Relaxed structures: Fm-3m CaS(100) on Fdd2 PdF4(100)

5 cells of CaS(100) on 3 of PdF4(100), with [001] along [001]; the film is strained by −0.4% and −1.7% in the plane and +0.6% along its normal. The learned potential PET-MAD placed the film on the substrate, for up to three pairs of terminations. DFT then relaxed up to 6 Å on each side of the interface, with the rest of the substrate held and the rest of the film rigid, and the same atoms of each slab alone.

The interface (35 Ca, 120 F, 30 Pd and 35 S atoms), relaxed in r2SCAN+rVV10:
220
Lattice="-2.8455 4.8072 0 -10.7593 -9.6143 0 0 0 56" pbc="T T F"
F -10.179 -3.365 6.525
F -4.695 -3.365 6.525
F -2.057 1.442 6.525
F -11.521 -5.905 6.867
F -8.883 -1.097 6.867
F -3.4 -1.097 6.867
Pd -11.969 -7.331 7.932
Pd -9.332 -2.524 7.932
Pd -3.848 -2.524 7.932
F -8.038 -6.611 8.605
F -5.4 -1.803 8.605
F -2.762 3.004 8.605
F -9.551 -4.196 9.029
F -6.913 0.611 9.029
F -1.43 0.611 9.029
F -12.278 -4.21 9.188
F -6.794 -4.21 9.188
F -4.157 0.597 9.188
F -10.854 -6.568 9.383
F -8.216 -1.761 9.383
F -2.733 -1.761 9.383
Pd -10.906 -4.793 10.282
Pd -5.423 -4.793 10.282
Pd -2.785 0.014 10.282
F -10.856 -3.195 11.21
F -5.373 -3.195 11.21
F -2.735 1.612 11.21
F -9.422 -5.575 11.389
F -6.784 -0.768 11.389
F -1.3 -0.768 11.389
F -10.741 -8.041 11.542
F -12.173 -5.578 11.531
F -6.69 -5.578 11.531
F -8.103 -3.234 11.542
F -4.052 -0.771 11.531
F -5.465 1.573 11.542
Pd -8.164 -4.736 12.603
Pd -5.526 0.071 12.603
Pd -0.042 0.071 12.603
F -8.137 -6.441 13.664
F -9.527 -4.069 13.665
F -5.499 -1.634 13.664
F -6.889 0.738 13.665
F -1.405 0.738 13.665
F -2.861 3.173 13.664
F -10.846 -6.473 13.816
F -12.302 -4.038 13.817
F -6.818 -4.038 13.817
F -8.208 -1.665 13.816
F -2.724 -1.665 13.816
F -4.18 0.769 13.817
Pd -9.483 -7.139 14.878
Pd -6.845 -2.332 14.878
Pd -4.207 2.475 14.878
F -9.411 -5.623 15.94
F -10.845 -3.176 15.938
F -5.362 -3.176 15.938
F -6.774 -0.816 15.94
F -1.29 -0.816 15.94
F -2.724 1.631 15.938
F -10.742 -7.983 16.092
F -12.153 -5.624 16.091
F -6.67 -5.624 16.091
F -8.104 -3.176 16.092
F -4.032 -0.816 16.091
F -5.466 1.631 16.092
Pd -9.586 -2.332 17.153
Pd -4.103 -2.332 17.153
Pd -1.465 2.475 17.153
F -8.104 -6.473 18.215
F -9.56 -4.038 18.213
F -5.466 -1.665 18.215
F -6.922 0.769 18.213
F -1.439 0.769 18.213
F -2.828 3.142 18.215
F -10.879 -6.441 18.367
F -12.268 -4.069 18.366
F -6.785 -4.069 18.366
F -8.241 -1.634 18.367
F -2.758 -1.634 18.367
F -4.147 0.738 18.366
Pd -10.905 -4.736 19.428
Pd -5.422 -4.736 19.428
Pd -2.784 0.071 19.428
F -9.423 -5.579 20.488
F -10.834 -3.22 20.49
F -5.351 -3.22 20.49
F -6.785 -0.772 20.488
F -1.301 -0.772 20.488
F -2.713 1.587 20.49
F -10.73 -8.027 20.641
F -12.164 -5.579 20.642
F -6.681 -5.579 20.642
F -8.092 -3.22 20.641
F -4.043 -0.772 20.642
F -5.455 1.587 20.641
Pd -8.164 -4.736 21.703
Pd -5.526 0.071 21.703
Pd -0.042 0.071 21.703
F -8.137 -6.441 22.763
F -9.527 -4.069 22.765
F -5.499 -1.634 22.763
F -6.889 0.738 22.765
F -1.405 0.738 22.765
F -2.861 3.173 22.763
F -10.846 -6.473 22.916
F -12.302 -4.038 22.917
F -6.818 -4.038 22.917
F -8.208 -1.665 22.916
F -2.724 -1.665 22.916
F -4.18 0.769 22.917
Pd -9.479 -7.158 23.942
Pd -6.85 -2.333 23.991
Pd -4.219 2.475 23.986
F -10.833 -3.206 24.92
F -9.412 -5.66 25.005
F -5.43 -3.189 25.112
F -6.848 -0.837 25.076
F -1.358 -0.827 25.05
F -2.774 1.634 25.083
F -10.716 -7.936 25.175
F -5.512 1.738 25.232
F -8.101 -3.14 25.252
F -12.324 -5.561 25.634
F -4.3 -0.747 25.621
F -6.79 -5.578 25.651
Pd -9.643 -2.492 26.328
Pd -1.467 2.382 26.398
Pd -4.148 -2.388 26.451
F -9.684 -4.4 26.921
F -0.987 0.536 27.065
F -6.482 0.64 27.297
F -8.431 -6.993 27.389
F -2.997 2.832 27.64
F -5.665 -2.063 27.757
F -8.508 -1.919 27.752
F -2.982 -1.476 27.825
F -11.058 -6.553 27.914
Pd -9.414 -5.592 28.404
Pd -1.308 -0.615 28.553
Pd -6.801 -0.696 28.686
F -7.833 -4.665 29.027
F -2.548 0.84 29.275
F -10.325 -4.283 29.489
F -13.245 -4.901 29.55
F -4.876 -4.186 29.792
F -9.269 -6.798 29.886
F -4.528 3.09 30.175
F -7.173 -1.941 30.272
Ca -3.569 -0.261 30.768
Ca -8.657 -3.649 30.895
Ca -2.527 3.474 31.395
Ca -7.309 -0.164 31.82
F -5.238 0.724 31.758
Ca -9.534 -7.35 32.019
S -7.037 -5.981 32.127
S -1.359 0.923 32.188
S -10.956 -4.937 32.265
S -5.261 -2.291 32.337
S -3.454 -1.749 33.14
Ca -7.074 -6.137 34.887
Ca -1.121 0.747 34.903
S -9.522 -7.503 35.025
Ca -10.96 -5.11 34.988
S -3.651 -0.815 35
S -7.38 0.071 34.987
S -2.738 3.042 35.026
S -8.503 -3.733 35.083
Ca -6.173 -2.442 35.07
Ca -5.034 1.548 35.067
Ca -9.521 -7.608 37.865
S -7.085 -6.165 37.865
S -10.944 -5.204 37.865
Ca -8.508 -3.762 37.865
S -6.071 -2.32 37.865
Ca -3.635 -0.878 37.865
Ca -7.494 0.084 37.865
S -1.198 0.565 37.865
S -5.058 1.526 37.865
Ca -2.621 2.968 37.865
S -9.521 -7.608 40.724
Ca -7.085 -6.165 40.724
Ca -10.944 -5.204 40.724
S -8.508 -3.762 40.724
Ca -6.071 -2.32 40.724
S -3.635 -0.878 40.724
S -7.494 0.084 40.724
Ca -1.198 0.565 40.724
Ca -5.058 1.526 40.724
S -2.621 2.968 40.724
Ca -9.521 -7.608 43.583
S -7.085 -6.165 43.583
S -10.944 -5.204 43.583
Ca -8.508 -3.762 43.583
S -6.071 -2.32 43.583
Ca -3.635 -0.878 43.583
Ca -7.494 0.084 43.583
S -1.198 0.565 43.583
S -5.058 1.526 43.583
Ca -2.621 2.968 43.583
S -9.521 -7.607 46.414
Ca -7.083 -6.165 46.449
Ca -10.942 -5.204 46.449
S -8.507 -3.762 46.414
Ca -6.069 -2.32 46.449
S -3.634 -0.877 46.414
S -7.494 0.084 46.414
Ca -1.197 0.564 46.449
Ca -5.056 1.526 46.449
S -2.621 2.968 46.414
Ca -9.519 -7.609 49.219
Ca -8.505 -3.763 49.219
Ca -3.632 -0.879 49.219
Ca -7.491 0.082 49.219
Ca -2.618 2.967 49.219
S -7.082 -6.166 49.3
S -10.941 -5.205 49.3
S -6.068 -2.32 49.3
S -1.196 0.564 49.3
S -5.055 1.525 49.3

The strained slab of Fm-3m CaS(100) alone (35 Ca and 35 S atoms), relaxed in r2SCAN+rVV10:
70
Lattice="-2.8455 4.8072 0 -10.7593 -9.6143 0 0 0 30.24" pbc="T T F"
S -7.166 -6.001 6.541
S -11.025 -5.039 6.541
S -6.153 -2.155 6.541
S -1.28 0.729 6.541
S -5.139 1.69 6.541
Ca -9.602 -7.443 6.635
Ca -8.589 -3.597 6.635
Ca -3.716 -0.713 6.635
Ca -7.575 0.248 6.635
Ca -2.702 3.133 6.635
S -9.603 -7.442 9.424
Ca -7.167 -6.001 9.402
Ca -11.026 -5.039 9.402
S -8.59 -3.597 9.424
Ca -6.153 -2.155 9.402
S -3.717 -0.713 9.424
S -7.576 0.249 9.424
Ca -1.28 0.73 9.402
Ca -5.139 1.691 9.402
S -2.703 3.133 9.423
Ca -9.604 -7.442 12.261
S -7.167 -6 12.261
S -11.027 -5.038 12.261
Ca -8.59 -3.596 12.261
S -6.154 -2.154 12.261
Ca -3.717 -0.712 12.261
Ca -7.576 0.249 12.261
S -1.281 0.73 12.261
S -5.14 1.692 12.261
Ca -2.704 3.134 12.261
S -9.604 -7.442 15.121
Ca -7.167 -6 15.121
Ca -11.027 -5.038 15.121
S -8.59 -3.596 15.121
Ca -6.154 -2.154 15.121
S -3.717 -0.712 15.121
S -7.576 0.249 15.121
Ca -1.281 0.73 15.121
Ca -5.14 1.692 15.121
S -2.704 3.134 15.121
Ca -9.604 -7.442 17.98
S -7.167 -6 17.98
S -11.027 -5.038 17.98
Ca -8.59 -3.596 17.98
S -6.154 -2.154 17.98
Ca -3.717 -0.712 17.98
Ca -7.576 0.249 17.98
S -1.281 0.73 17.98
S -5.14 1.692 17.98
Ca -2.704 3.134 17.98
S -9.603 -7.442 20.81
Ca -7.165 -6 20.846
Ca -11.025 -5.038 20.846
S -8.59 -3.596 20.81
Ca -6.152 -2.154 20.846
S -3.717 -0.712 20.81
S -7.576 0.25 20.81
Ca -1.279 0.73 20.846
Ca -5.138 1.692 20.846
S -2.703 3.134 20.81
Ca -9.601 -7.444 23.615
Ca -8.587 -3.598 23.615
Ca -3.714 -0.713 23.615
Ca -7.574 0.248 23.615
Ca -2.701 3.132 23.615
S -7.164 -6 23.697
S -11.024 -5.039 23.697
S -6.151 -2.155 23.697
S -1.278 0.73 23.697
S -5.137 1.691 23.697
